Relaxed structures from a DFT study of these cases:
- a Si dangling bond (backed by three Si, a centre of the Pb family) with added H near the interface of Si2N2O on Si(001)
- a Si dangling bond (backed by three Si, a centre of the Pb family) near the interface of Si2N2O on Si(001)

They can include metastable forms and reference structures, such as a clean host or a free molecule. Learned potentials proposed many of the starting structures, and made any amorphous part.

A periodic cell (H9N50O25Si161, charge +1), relaxed in r2SCAN:
245
Lattice="11.5491 0 0 0 11.5491 0 -0.0578 0.2343 28.0609" pbc="T T T"
O 7.36 7.475 0.108
N 11.323 0.236 0.172
N 3.499 3.34 0.359
Si 9.487 3.918 0.71
Si 6.538 11.487 0.668
Si 1.378 0.342 0.891
Si 5.099 3.71 0.911
Si 5.895 7.634 0.861
Si 1.365 7.775 0.904
Si 9.698 0.105 0.982
Si 10.477 7.816 0.987
Si 2.072 4.033 1.134
Si 1.899 9.816 2.033
Si 5.816 1.821 2.09
Si 9.619 5.878 2.07
Si 5.964 9.648 2.093
Si 9.522 2.072 2.243
Si 5.584 5.717 2.181
Si 9.755 9.681 2.247
Si 1.671 2.098 2.406
Si 1.921 5.989 2.361
Si 7.642 5.823 3.438
Si 3.9 9.765 3.369
Si 3.812 1.933 3.466
Si 7.619 2.003 3.578
Si 11.47 5.781 3.588
Si 7.785 9.625 3.564
Si 0.093 9.757 3.607
Si 11.357 2.056 3.732
Si 3.826 5.938 3.683
Si 7.685 0.046 4.892
Si 3.844 0.063 4.861
Si 3.837 3.891 4.858
Si 7.666 3.948 4.887
Si 7.676 7.71 4.906
Si 11.532 7.773 4.902
Si 3.87 7.906 4.907
Si 11.511 0.088 4.997
Si 11.474 3.958 5.042
Si 5.742 3.942 6.243
Si 1.94 0.114 6.258
Si 5.756 0.068 6.256
Si 9.567 0.081 6.306
Si 1.931 3.909 6.256
Si 9.536 3.948 6.324
Si 9.606 7.75 6.282
Si 1.92 7.789 6.255
Si 5.767 7.806 6.299
Si 1.932 2.019 7.645
Si 5.761 2.017 7.605
Si 1.96 5.837 7.604
Si 5.734 5.843 7.633
Si 1.955 9.73 7.599
Si 9.515 9.695 7.638
Si 9.57 2.015 7.661
Si 9.567 5.848 7.684
Si 5.759 9.726 7.663
Si 11.523 10.019 8.801
Si 0.011 5.748 8.939
Si 3.851 2.03 8.994
Si 7.652 2.014 9.015
Si 11.529 2.048 8.975
Si 3.83 5.812 9.019
Si 7.641 5.828 9.032
Si 3.833 9.723 9.036
Si 7.645 9.73 9.072
H 0.085 8.8 9.81
Si 3.828 7.747 10.332
Si 3.844 0.137 10.37
Si 7.652 0.13 10.413
Si -0.019 0.189 10.391
Si -0.005 3.899 10.424
Si 3.822 3.903 10.426
Si 7.657 3.901 10.422
Si 7.632 7.757 10.357
Si 0.005 7.397 10.557
Si 9.601 0.107 11.735
Si 1.927 0.161 11.73
Si 5.718 7.724 11.723
Si 9.553 7.701 11.704
Si 5.727 0.131 11.786
Si 1.905 3.886 11.83
Si 5.735 3.879 11.806
Si 9.603 3.885 11.777
Si 1.978 7.718 11.772
Si 1.897 9.741 12.969
Si 5.696 9.677 12.994
Si 9.634 9.66 12.964
Si 5.75 5.809 13.132
Si 9.561 5.826 13.11
Si 9.656 1.976 13.196
Si 1.942 5.829 13.174
Si 1.892 1.987 13.28
Si 5.721 2.01 13.271
Si 7.667 9.539 14.215
Si 3.775 9.696 14.348
Si 0.001 9.822 14.302
Si 11.494 5.982 14.417
Si 7.733 1.934 14.545
Si 7.664 5.763 14.509
Si 3.873 5.787 14.55
Si 3.793 1.982 14.725
Si 11.517 2.035 14.707
Si 7.662 11.362 15.606
Si 7.6 7.749 15.749
Si 3.78 7.803 15.734
Si -0.019 7.991 15.685
Si 7.821 3.874 15.933
Si 0.001 4.18 15.873
Si 3.799 11.438 15.922
Si 11.439 11.492 15.958
Si 3.811 3.991 16.115
Si 9.559 8.216 16.924
Si 5.848 10.69 16.91
Si 1.858 7.865 17.097
Si 5.652 8.178 17.078
Si 5.896 3.661 17.249
Si 9.367 11.116 17.182
Si 9.739 4.41 17.346
Si 1.8 4.643 17.346
Si 1.829 11.104 17.27
O 9.288 1.008 18.007
N 1.689 6.304 18.039
N 1.907 9.445 17.987
N 9.105 9.586 18.062
N 6.087 2.19 18.278
H 10.089 3.339 18.302
O 5.319 7.264 18.439
O 1.49 3.504 18.503
Si 9.771 6.576 18.481
N 1.934 0.662 18.608
N 6.311 4.692 18.636
Si 6.159 0.494 18.741
N 8.259 7.151 19.097
Si 1.729 2.204 19.432
Si 5.502 5.975 19.436
Si 8.855 1.458 19.495
Si 6.647 3.263 19.521
Si 8.299 8.845 19.491
N 4.859 11.209 19.61
Si 3.319 0.343 19.719
Si 1.116 6.556 19.697
N 11.021 7.044 19.655
Si 1.654 9.455 19.693
N 7.505 0.474 19.881
H 7.909 6.67 19.922
O 6.814 9.384 19.93
N 3.376 2.051 19.968
N 8.248 3.017 19.976
N 4.107 5.135 20.005
O 0.073 9.655 20.026
N 2.105 7.911 20.347
O 10.131 1.165 20.448
N 2.517 10.63 20.609
Si 4.119 3.41 20.673
Si 10.846 8.404 20.73
N 1.338 5.309 20.791
O 6.274 6.473 20.839
Si 5.513 10.007 20.756
N 0.812 2.483 20.946
O 5.713 3.12 20.857
N 9.226 8.784 20.953
Si 2.998 5.47 21.253
N 4.727 8.586 21.437
Si 7.497 0.335 21.6
Si 10.849 2.063 21.599
Si 8.439 3.267 21.694
O 10.051 3.494 21.792
Si 1.34 3.898 21.794
Si 3.076 8.128 21.817
N 3.057 3.874 21.884
N 6.029 11.133 21.993
H 7.698 4.441 22.134
Si 5.908 7.451 22.116
O -0.018 8.206 22.193
Si 2.42 10.779 22.284
N 8.718 10.977 22.344
N 8.041 1.77 22.495
N 3.05 6.58 22.526
Si 8.683 9.294 22.494
O 3.611 11.737 22.711
N 7.162 8.485 22.752
O 1.071 11.42 22.848
N 2.596 9.262 22.994
Si 5.129 0.325 23.22
N 10.753 1.421 23.223
Si 9.139 0.716 23.416
N 5.171 2.036 23.388
H 6.05 2.533 23.424
N 0.804 4.258 23.442
N 5.378 6.388 23.471
H 6.764 8.847 23.62
Si 11.1 8.079 23.753
Si 0.813 1.082 23.897
O 7.944 6.07 23.867
N 10.533 6.501 23.935
N 9.732 9.125 23.925
N 2.2 2.121 23.965
Si 3.773 5.973 23.999
Si 3.875 2.608 24.303
N 3.493 4.314 24.448
Si 11.315 5.104 24.424
Si 6.525 5.966 24.615
Si 2.197 9.367 24.649
Si 1.888 3.674 24.672
Si 9.209 5.949 24.822
N 5.395 11.352 24.817
N 0.879 8.225 24.853
N 8.516 11.566 24.91
N 9.868 4.355 25.014
H 1.792 10.705 24.956
H 5.205 10.406 25.122
O 6.549 4.46 25.217
Si 9.201 10.035 25.289
N 3.207 6.786 25.416
O 0.565 0.715 25.46
O 3.459 9.301 25.743
O 6.431 7.101 25.788
N 0.662 5.541 25.878
Si 1.509 6.989 25.878
N 4.124 2.077 25.974
Si 5.409 0.968 26.071
N 6.854 1.951 26.15
O 8.07 9.192 26.116
O 8.92 6.689 26.244
N 9.787 1.741 26.327
N 1.625 3.243 26.34
O 10.406 10.492 26.294
Si 8.251 0.982 26.368
Si 9.755 3.436 26.442
Si 10.972 0.48 26.545
Si 6.868 3.622 26.593
Si 7.699 7.703 26.606
Si 3.552 7.947 26.652
Si 2.937 2.438 27.144
Si 0.789 4.427 27.255
N 8.362 3.886 27.362
N 1.99 7.677 27.396
O 5.441 11.649 27.461
O 5.777 4.249 27.571
H 10.017 8.196 27.637
N 10.781 3.986 27.696
O 4.715 8.03 27.737
O 2.407 1.018 27.794
N 8.138 0.288 28.007

A periodic cell (H9N50O25Si161, charge +1), relaxed in r2SCAN:
245
Lattice="11.5491 0 0 0 11.5491 0 -0.0578 0.2343 28.0609" pbc="T T T"
O 7.366 7.467 0.106
N 11.329 0.224 0.169
N 3.503 3.322 0.36
Si 9.494 3.904 0.708
Si 6.544 11.473 0.664
Si 1.383 0.327 0.887
Si 5.104 3.688 0.912
Si 5.9 7.619 0.86
Si 1.371 7.759 0.904
Si 9.703 0.09 0.978
Si 10.484 7.798 0.985
Si 2.078 4.016 1.134
Si 1.904 9.8 2.031
Si 5.818 1.797 2.094
Si 9.625 5.861 2.069
Si 5.969 9.633 2.09
Si 9.527 2.054 2.241
Si 5.591 5.694 2.173
Si 9.76 9.664 2.243
Si 1.676 2.079 2.405
Si 1.928 5.972 2.36
Si 7.646 5.796 3.431
Si 3.905 9.746 3.366
Si 3.813 1.904 3.471
Si 7.626 1.977 3.579
Si 11.476 5.759 3.585
Si 7.791 9.605 3.561
Si 0.098 9.735 3.604
Si 11.361 2.033 3.73
Si 3.836 5.91 3.677
Si 3.843 3.865 4.856
Si 7.671 3.923 4.884
Si 7.674 7.685 4.893
Si 11.537 7.75 4.899
Si 3.886 7.879 4.894
Si 3.84 11.583 4.872
Si 7.697 11.57 4.899
Si 11.515 0.064 4.994
Si 11.48 3.934 5.04
Si 5.747 3.93 6.241
Si 1.94 7.744 6.237
Si 1.929 0.067 6.273
Si 5.762 0.056 6.252
Si 1.936 3.878 6.254
Si 9.541 3.919 6.321
Si 9.598 7.709 6.267
Si 5.773 7.793 6.299
Si 9.584 11.59 6.314
Si 1.949 1.984 7.641
Si 5.766 2.006 7.602
Si 1.954 5.802 7.604
Si 5.739 5.832 7.632
Si 1.962 9.672 7.6
Si 9.518 9.652 7.633
Si 9.565 1.982 7.656
Si 9.581 5.816 7.684
Si 5.765 9.722 7.661
Si -0.016 9.366 8.794
Si -0.014 2.034 8.949
Si 3.861 2.027 8.996
Si 7.653 2.009 9.016
Si 0.016 5.738 8.959
Si 3.831 5.808 9.013
Si 7.65 5.824 9.027
Si 3.841 9.706 9.035
Si 7.651 9.711 9.07
H 0.057 10.5 9.917
Si 0.01 7.615 10.34
Si 3.837 7.743 10.334
Si 3.849 0.134 10.365
Si 7.655 0.124 10.406
Si 0.001 3.883 10.421
Si 3.827 3.904 10.424
Si 7.663 3.9 10.42
Si 7.642 7.751 10.361
Si -0.012 0.404 10.591
Si 9.608 7.73 11.637
Si 5.726 7.721 11.719
Si 1.933 7.763 11.694
Si 5.732 0.129 11.787
Si 9.558 0.136 11.798
Si 1.983 0.21 11.803
Si 1.91 3.907 11.829
Si 5.74 3.882 11.804
Si 9.609 3.9 11.775
Si 1.902 9.745 12.964
Si 5.702 9.675 12.993
Si 9.641 9.653 12.96
Si 5.755 5.815 13.129
Si 1.929 5.883 13.128
Si 9.582 5.867 13.07
Si 9.648 2.019 13.229
Si 1.918 2.041 13.32
Si 5.727 2.016 13.271
Si 7.674 9.544 14.213
Si 3.78 9.702 14.345
Si 0.007 9.833 14.298
Si 11.5 5.998 14.399
Si 3.86 5.807 14.523
Si 7.685 5.781 14.482
Si 7.725 1.95 14.565
Si -0.025 2.052 14.721
Si 3.815 2.003 14.75
Si 7.668 11.367 15.605
Si 3.785 7.81 15.73
Si 7.608 7.754 15.744
Si -0.012 8 15.679
Si 7.827 3.902 15.928
Si 0.009 4.202 15.866
Si 3.805 11.444 15.922
Si 11.445 11.5 15.958
Si 3.821 4.022 16.112
Si 9.566 8.224 16.919
Si 5.854 10.693 16.908
Si 1.863 7.872 17.094
Si 5.659 8.181 17.074
Si 5.906 3.684 17.248
Si 9.373 11.122 17.18
Si 9.747 4.423 17.34
Si 1.807 4.654 17.343
Si 1.835 11.109 17.269
O 9.295 1.015 18.004
N 1.695 6.312 18.037
N 1.913 9.45 17.985
N 9.111 9.592 18.059
N 6.095 2.203 18.27
H 10.095 3.347 18.29
O 5.324 7.269 18.436
O 1.498 3.509 18.495
Si 9.779 6.584 18.477
N 1.938 0.665 18.607
N 6.323 4.702 18.639
Si 6.164 0.505 18.735
N 8.265 7.156 19.092
Si 1.736 2.21 19.427
Si 5.51 5.983 19.436
Si 8.862 1.463 19.492
Si 6.656 3.27 19.519
Si 8.306 8.85 19.488
N 4.865 11.215 19.605
Si 3.325 0.347 19.717
Si 1.122 6.56 19.695
N 11.027 7.048 19.653
Si 1.66 9.458 19.693
N 7.51 0.482 19.877
H 7.917 6.675 19.917
O 6.821 9.388 19.927
N 3.383 2.056 19.963
N 8.256 3.022 19.974
N 4.115 5.139 20.002
O 0.08 9.658 20.027
N 2.112 7.915 20.346
O 10.137 1.168 20.445
N 2.525 10.633 20.608
Si 4.127 3.413 20.67
Si 10.852 8.407 20.729
N 1.345 5.312 20.787
O 6.282 6.479 20.838
Si 5.519 10.01 20.751
N 0.818 2.487 20.941
O 5.72 3.122 20.853
N 9.232 8.785 20.951
Si 3.005 5.472 21.25
N 4.734 8.589 21.435
Si 7.503 0.337 21.595
Si 10.856 2.065 21.596
Si 8.446 3.269 21.693
O 10.058 3.496 21.792
Si 1.347 3.901 21.79
Si 3.083 8.13 21.815
N 3.064 3.877 21.881
N 6.036 11.135 21.988
H 7.705 4.442 22.133
Si 5.915 7.454 22.116
O -0.013 8.202 22.191
Si 2.426 10.779 22.283
N 8.724 10.978 22.339
N 8.048 1.771 22.492
N 3.057 6.581 22.524
Si 8.689 9.295 22.49
O 3.618 11.737 22.71
N 7.168 8.487 22.753
O 1.077 11.418 22.847
N 2.603 9.262 22.994
Si 5.137 0.323 23.216
N 10.759 1.421 23.219
Si 9.145 0.715 23.412
N 5.178 2.034 23.386
H 6.057 2.532 23.423
N 0.812 4.257 23.439
N 5.385 6.386 23.469
H 6.771 8.849 23.621
Si 11.106 8.075 23.751
Si 0.819 1.081 23.894
O 7.949 6.066 23.864
N 10.538 6.497 23.934
N 9.738 9.123 23.921
N 2.206 2.119 23.961
Si 3.779 5.971 23.996
Si 3.881 2.604 24.301
N 3.5 4.311 24.446
Si 11.32 5.099 24.422
Si 6.53 5.963 24.613
Si 2.202 9.363 24.649
Si 1.895 3.672 24.669
Si 9.214 5.943 24.819
N 5.403 11.345 24.811
N 0.885 8.22 24.851
N 8.524 11.561 24.905
N 9.874 4.35 25.011
H 1.796 10.701 24.956
H 5.209 10.4 25.115
O 6.556 4.458 25.218
Si 9.208 10.03 25.285
N 3.212 6.782 25.413
O 0.571 0.712 25.457
O 3.463 9.296 25.744
O 6.437 7.099 25.785
N 0.67 5.534 25.876
Si 1.515 6.983 25.875
N 4.129 2.068 25.97
Si 5.415 0.961 26.067
N 6.86 1.943 26.145
O 8.079 9.187 26.115
O 8.924 6.681 26.241
N 9.793 1.734 26.326
N 1.633 3.236 26.337
O 10.414 10.486 26.289
Si 8.257 0.974 26.365
Si 9.762 3.43 26.439
Si 10.978 0.474 26.542
Si 6.874 3.613 26.59
Si 7.705 7.697 26.604
Si 3.557 7.94 26.651
Si 2.942 2.425 27.14
Si 0.796 4.418 27.253
N 8.368 3.877 27.36
N 1.995 7.667 27.395
O 5.447 11.64 27.456
O 5.78 4.228 27.57
H 10.027 8.176 27.635
N 10.788 3.978 27.693
O 4.72 8.018 27.736
O 2.409 1.004 27.787
N 8.143 0.277 28.003

A periodic cell (H9N50O25Si161, charge +1), relaxed in r2SCAN:
245
Lattice="11.5491 0 0 0 11.5491 0 -0.0578 0.2343 28.0609" pbc="T T T"
O 7.358 7.477 0.104
N 11.326 0.237 0.165
N 3.498 3.34 0.358
Si 9.491 3.92 0.707
Si 6.538 11.489 0.665
Si 1.38 0.341 0.885
Si 5.098 3.706 0.914
Si 5.893 7.634 0.86
Si 1.365 7.775 0.902
Si 9.701 0.105 0.976
Si 10.48 7.815 0.981
Si 2.071 4.033 1.133
Si 1.899 9.816 2.03
Si 5.813 1.816 2.096
Si 9.624 5.878 2.066
Si 5.964 9.649 2.089
Si 9.532 2.071 2.235
Si 5.586 5.714 2.179
Si 9.76 9.681 2.24
Si 1.669 2.095 2.402
Si 1.922 5.989 2.358
Si 7.648 5.819 3.431
Si 3.9 9.764 3.364
Si 3.804 1.923 3.471
Si 7.632 1.996 3.569
Si 11.473 5.781 3.587
Si 7.791 9.624 3.555
Si 0.095 9.754 3.606
Si 11.36 2.049 3.733
Si 3.826 5.933 3.68
Si 7.711 0.043 4.887
Si 3.827 0.052 4.87
Si 3.831 3.886 4.856
Si 7.684 3.94 4.874
Si 7.692 7.709 4.894
Si 11.533 7.771 4.904
Si 3.87 7.904 4.899
Si 11.513 0.081 5.002
Si 11.476 3.954 5.038
Si 5.769 0.086 6.22
Si 5.754 3.928 6.215
Si 1.926 0.079 6.286
Si 9.581 0.055 6.324
Si 1.927 3.899 6.261
Si 9.543 3.942 6.327
Si 1.928 7.792 6.253
Si 5.778 7.809 6.274
Si 9.608 7.755 6.288
Si 1.919 2.003 7.644
Si 5.765 2.017 7.597
Si 1.936 5.84 7.596
Si 5.774 5.832 7.589
Si 1.895 9.697 7.641
Si 5.802 9.749 7.612
Si 9.579 2.002 7.655
Si 9.593 5.847 7.68
Si 9.582 9.682 7.673
Si 3.855 5.762 8.947
Si 3.864 9.78 8.95
Si 3.847 2.029 8.98
Si 7.656 2.014 9.004
Si 11.525 2.007 8.986
Si 0.014 5.795 8.982
Si 7.657 5.833 9.02
Si -0.018 9.706 9.02
Si 7.665 9.738 9.045
Si 4.126 7.76 10.106
Si 11.452 7.726 10.307
Si 7.626 7.774 10.338
Si 3.844 0.141 10.368
Si 7.659 0.131 10.403
Si 11.518 0.106 10.36
Si -0.016 3.898 10.397
Si 3.825 3.902 10.42
Si 7.661 3.905 10.408
H 2.702 7.772 10.792
Si 9.606 0.117 11.729
Si 1.903 0.182 11.706
Si 9.554 7.736 11.657
Si 5.731 0.143 11.772
Si 1.887 3.892 11.802
Si 5.739 3.879 11.792
Si 9.604 3.896 11.766
Si 5.751 7.731 11.757
Si 1.596 7.768 11.92
Si 5.684 9.702 12.996
Si 9.603 9.672 12.954
Si 1.885 9.809 13.007
Si 5.74 5.798 13.13
Si 9.553 5.857 13.065
Si 9.65 1.988 13.185
Si 1.908 5.818 13.168
Si 1.888 2.002 13.267
Si 5.718 2.017 13.265
Si 7.653 9.551 14.221
Si 11.512 9.845 14.31
Si 11.458 5.993 14.416
Si 3.771 9.704 14.358
Si 7.73 1.945 14.538
Si 3.854 5.808 14.536
Si 7.668 5.778 14.491
Si 3.786 1.993 14.715
Si 11.509 2.048 14.696
Si 7.649 11.377 15.605
Si 3.771 7.813 15.737
Si 7.59 7.756 15.745
Si -0.031 8.005 15.681
Si 7.814 3.889 15.921
Si -0.013 4.188 15.868
Si 3.79 11.453 15.923
Si 11.424 11.514 15.964
Si 3.799 4.005 16.103
Si 9.547 8.228 16.921
Si 5.838 10.703 16.911
Si 1.846 7.876 17.094
Si 5.646 8.188 17.078
Si 5.89 3.677 17.241
Si 9.353 11.13 17.182
Si 9.727 4.421 17.342
Si 1.79 4.655 17.339
Si 1.818 11.116 17.268
O 9.273 1.022 18.004
N 1.679 6.315 18.033
N 1.897 9.455 17.982
N 9.094 9.598 18.057
N 6.08 2.204 18.27
H 10.076 3.348 18.296
O 5.31 7.275 18.437
O 1.481 3.513 18.492
Si 9.764 6.587 18.478
N 1.924 0.671 18.606
N 6.305 4.705 18.629
Si 6.15 0.508 18.74
N 8.251 7.161 19.093
Si 1.721 2.215 19.426
Si 5.495 5.986 19.433
Si 8.846 1.472 19.494
Si 6.641 3.276 19.515
Si 8.292 8.855 19.489
N 4.852 11.221 19.608
Si 3.311 0.353 19.717
Si 1.109 6.565 19.694
N 11.014 7.053 19.651
Si 1.646 9.464 19.691
N 7.496 0.488 19.879
H 7.9 6.681 19.917
O 6.807 9.395 19.925
N 3.369 2.062 19.96
N 8.24 3.03 19.973
N 4.1 5.144 19.998
O 0.066 9.663 20.021
N 2.1 7.92 20.342
O 10.124 1.177 20.443
N 2.509 10.639 20.605
Si 4.113 3.419 20.668
Si 10.839 8.413 20.728
N 1.333 5.318 20.786
O 6.268 6.482 20.835
Si 5.507 10.016 20.754
N 0.805 2.493 20.94
O 5.706 3.131 20.85
N 9.219 8.792 20.95
Si 2.993 5.478 21.248
N 4.723 8.594 21.432
Si 7.491 0.344 21.598
Si 10.843 2.073 21.595
Si 8.432 3.277 21.693
O 10.044 3.504 21.788
Si 1.335 3.906 21.79
Si 3.072 8.137 21.813
N 3.052 3.883 21.878
N 6.025 11.141 21.99
H 7.691 4.45 22.133
Si 5.904 7.459 22.113
O -0.024 8.213 22.189
Si 2.415 10.787 22.281
N 8.714 10.986 22.339
N 8.036 1.779 22.491
N 3.046 6.588 22.521
Si 8.678 9.302 22.491
O 3.607 0.196 22.702
N 7.158 8.492 22.749
O 1.066 11.428 22.844
N 2.593 9.269 22.99
Si 5.124 0.332 23.216
N 10.749 1.43 23.217
Si 9.135 0.724 23.412
N 5.166 2.044 23.381
H 6.047 2.538 23.427
N 0.8 4.264 23.437
N 5.375 6.394 23.467
H 6.764 8.843 23.624
Si 11.096 8.085 23.75
Si 0.81 1.091 23.892
O 7.94 6.074 23.862
N 10.529 6.508 23.932
N 9.727 9.132 23.921
N 2.197 2.129 23.959
Si 3.77 5.98 23.995
Si 3.872 2.615 24.3
N 3.49 4.321 24.442
Si 11.311 5.11 24.42
Si 6.521 5.973 24.612
Si 2.194 9.373 24.647
Si 1.885 3.682 24.668
Si 9.204 5.953 24.818
N 0.876 8.231 24.849
N 5.39 11.358 24.811
N 8.513 11.572 24.905
N 9.865 4.361 25.009
H 1.79 10.712 24.951
H 5.203 10.412 25.117
O 6.545 4.469 25.218
Si 9.199 10.041 25.285
N 3.205 6.793 25.41
O 0.564 0.722 25.454
O 3.455 9.307 25.741
O 6.428 7.112 25.781
N 0.664 5.544 25.871
Si 1.507 6.994 25.873
N 4.124 2.083 25.969
Si 5.408 0.974 26.067
N 6.854 1.956 26.143
O 8.069 9.198 26.114
O 8.916 6.692 26.238
N 9.786 1.746 26.322
N 1.626 3.248 26.336
O 10.407 10.498 26.286
Si 8.25 0.987 26.365
Si 9.755 3.441 26.437
Si 10.972 0.485 26.54
Si 6.868 3.626 26.592
Si 7.697 7.709 26.603
Si 3.55 7.952 26.649
Si 2.937 2.441 27.141
Si 0.79 4.431 27.251
N 8.363 3.889 27.359
N 1.988 7.679 27.391
O 5.441 11.655 27.456
O 5.777 4.245 27.574
H 10.022 8.192 27.63
N 10.782 3.991 27.688
O 4.713 8.03 27.734
O 2.407 1.02 27.787
N 8.138 0.292 28.003

A periodic cell (H9N50O25Si161, charge +1), relaxed in r2SCAN:
245
Lattice="11.5491 0 0 0 11.5491 0 -0.0578 0.2343 28.0609" pbc="T T T"
O 7.355 7.478 0.108
N 11.318 0.238 0.171
N 3.492 3.341 0.36
Si 9.483 3.919 0.709
Si 6.532 11.487 0.666
Si 1.372 0.342 0.89
Si 5.093 3.707 0.915
Si 5.889 7.634 0.862
Si 1.358 7.776 0.903
Si 9.692 0.105 0.981
Si 10.471 7.816 0.985
Si 2.066 4.033 1.135
Si 1.89 9.816 2.033
Si 5.803 1.813 2.093
Si 9.612 5.879 2.069
Si 5.955 9.649 2.092
Si 9.515 2.071 2.242
Si 5.577 5.715 2.18
Si 9.748 9.681 2.246
Si 1.661 2.097 2.405
Si 1.913 5.99 2.36
Si 7.635 5.821 3.436
Si 3.89 9.766 3.367
Si 3.796 1.924 3.471
Si 7.61 1.994 3.575
Si 11.462 5.783 3.587
Si 7.777 9.626 3.562
Si 0.084 9.757 3.608
Si 11.348 2.051 3.733
Si 3.817 5.935 3.682
Si 7.685 0.042 4.898
Si 3.82 0.055 4.871
Si 3.822 3.887 4.855
Si 7.652 3.941 4.878
Si 7.667 7.711 4.9
Si 11.521 7.773 4.903
Si 3.859 7.905 4.902
Si 11.501 0.084 5.003
Si 11.463 3.956 5.038
Si 5.745 0.075 6.243
Si 5.729 3.943 6.236
Si 1.918 0.088 6.282
Si 9.565 0.064 6.32
Si 1.917 3.899 6.256
Si 9.52 3.928 6.312
Si 1.914 7.794 6.252
Si 5.756 7.812 6.291
Si 9.59 7.758 6.281
Si 1.917 2.008 7.646
Si 5.755 2.02 7.599
Si 1.934 5.837 7.589
Si 5.716 5.848 7.622
Si 1.902 9.707 7.632
Si 5.751 9.738 7.648
Si 9.571 2.005 7.664
Si 9.541 5.836 7.653
Si 9.546 9.689 7.663
Si -0.019 5.751 8.918
Si 3.844 2.034 8.984
Si 7.646 2.018 9.008
Si 11.526 2.017 8.99
Si 3.806 5.806 9.005
Si 7.624 5.835 9.021
Si 3.821 9.744 9.009
Si 7.638 9.741 9.049
Si 11.523 9.762 8.977
Si 11.241 7.731 10.098
Si 3.855 7.764 10.288
Si 7.583 7.776 10.338
Si 3.84 0.145 10.365
Si 7.649 0.134 10.406
Si 11.52 0.122 10.377
Si -0.014 3.908 10.41
Si 3.82 3.907 10.419
Si 7.652 3.909 10.411
H 0.796 7.515 11.227
Si 9.6 0.126 11.729
Si 1.917 0.196 11.715
Si 5.704 7.734 11.731
Si 9.511 7.741 11.653
Si 5.725 0.143 11.778
Si 1.902 3.91 11.815
Si 5.733 3.887 11.799
Si 9.6 3.898 11.763
Si 2.205 7.782 11.916
Si 9.622 9.678 12.947
Si 5.7 9.694 12.994
Si 1.917 9.817 13.008
Si 5.757 5.815 13.129
Si 9.581 5.859 13.059
Si 9.653 1.994 13.188
Si 1.971 5.827 13.2
Si 1.89 2.014 13.274
Si 5.721 2.02 13.267
Si 7.671 9.551 14.216
Si -0.012 9.829 14.296
Si 11.496 6.01 14.399
Si 3.8 9.718 14.373
Si 7.733 1.949 14.539
Si 7.69 5.784 14.483
Si 3.899 5.789 14.571
Si 3.793 1.996 14.722
Si 11.514 2.052 14.698
Si 7.664 11.377 15.603
Si 3.787 7.813 15.742
Si 7.604 7.758 15.744
Si -0.016 8.005 15.683
Si 7.825 3.896 15.917
Si 0.001 4.201 15.856
Si 3.807 11.461 15.939
Si 11.439 11.507 15.95
Si 3.816 3.994 16.127
Si 9.56 8.229 16.921
Si 5.857 10.702 16.914
Si 1.86 7.875 17.097
Si 5.66 8.188 17.081
Si 5.906 3.673 17.248
Si 9.367 11.129 17.18
Si 9.739 4.427 17.334
Si 1.798 4.654 17.342
Si 1.827 11.115 17.269
O 9.291 1.018 18.007
N 1.688 6.314 18.036
N 1.906 9.455 17.984
N 9.105 9.598 18.058
N 6.098 2.201 18.274
H 10.089 3.35 18.283
O 5.324 7.272 18.439
O 1.48 3.512 18.494
Si 9.773 6.588 18.477
N 1.928 0.671 18.608
N 6.318 4.702 18.635
Si 6.164 0.506 18.742
N 8.26 7.163 19.092
Si 1.726 2.215 19.428
Si 5.507 5.984 19.436
Si 8.858 1.467 19.497
Si 6.653 3.273 19.52
Si 8.3 8.856 19.489
N 4.86 11.221 19.608
Si 3.318 0.353 19.716
Si 1.117 6.565 19.696
N 11.021 7.052 19.653
Si 1.653 9.464 19.692
N 7.508 0.485 19.883
H 7.91 6.682 19.917
O 6.815 9.394 19.927
N 3.376 2.063 19.958
N 8.253 3.027 19.977
N 4.111 5.143 20.001
O 0.073 9.662 20.025
N 2.106 7.92 20.344
O 10.134 1.173 20.448
N 2.517 10.639 20.606
Si 4.122 3.418 20.669
Si 10.846 8.412 20.73
N 1.341 5.316 20.786
O 6.277 6.481 20.839
Si 5.514 10.016 20.755
N 0.813 2.492 20.944
O 5.714 3.126 20.852
N 9.226 8.793 20.951
Si 3.001 5.477 21.25
N 4.729 8.594 21.434
Si 7.498 0.343 21.601
Si 10.851 2.071 21.6
Si 8.441 3.275 21.696
O 10.053 3.502 21.794
Si 1.342 3.906 21.792
Si 3.077 8.136 21.815
N 3.06 3.882 21.881
N 6.03 11.142 21.991
H 7.699 4.448 22.134
Si 5.909 7.458 22.116
O -0.019 8.21 22.191
Si 2.42 10.787 22.282
N 8.719 10.984 22.342
N 8.042 1.778 22.495
N 3.051 6.588 22.523
Si 8.683 9.301 22.492
O 3.611 0.198 22.703
N 7.163 8.491 22.752
O 1.071 11.428 22.846
N 2.597 9.27 22.992
Si 5.128 0.333 23.217
N 10.753 1.428 23.223
Si 9.139 0.722 23.416
N 5.17 2.044 23.387
H 6.05 2.54 23.431
N 0.804 4.266 23.439
N 5.377 6.394 23.47
H 6.77 8.845 23.626
Si 11.098 8.083 23.752
Si 0.813 1.088 23.897
O 7.941 6.072 23.866
N 10.529 6.506 23.934
N 9.731 9.131 23.923
N 2.199 2.128 23.963
Si 3.771 5.98 23.998
Si 3.873 2.614 24.304
N 3.491 4.321 24.446
Si 11.312 5.108 24.421
Si 6.522 5.97 24.615
Si 2.196 9.372 24.648
Si 1.886 3.681 24.671
Si 9.206 5.952 24.821
N 0.878 8.229 24.85
N 5.389 11.357 24.813
N 8.513 11.569 24.908
N 9.867 4.359 25.011
H 1.789 10.711 24.952
H 5.202 10.41 25.116
O 6.543 4.465 25.219
Si 9.199 10.038 25.288
N 3.204 6.792 25.414
O 0.563 0.719 25.46
O 3.455 9.306 25.743
O 6.429 7.106 25.787
N 0.661 5.544 25.875
Si 1.507 6.993 25.876
N 4.121 2.081 25.974
Si 5.404 0.971 26.07
N 6.85 1.954 26.146
O 8.068 9.195 26.114
O 8.917 6.691 26.242
N 9.783 1.744 26.324
N 1.623 3.247 26.338
O 10.405 10.495 26.291
Si 8.247 0.984 26.367
Si 9.752 3.439 26.44
Si 10.969 0.484 26.544
Si 6.864 3.623 26.594
Si 7.696 7.706 26.607
Si 3.548 7.952 26.652
Si 2.933 2.439 27.144
Si 0.786 4.43 27.254
N 8.359 3.888 27.36
N 1.985 7.68 27.394
O 5.436 11.649 27.456
O 5.773 4.244 27.574
H 10.011 8.196 27.635
N 10.777 3.989 27.693
O 4.712 8.031 27.736
O 2.4 1.02 27.792
N 8.132 0.29 28.005
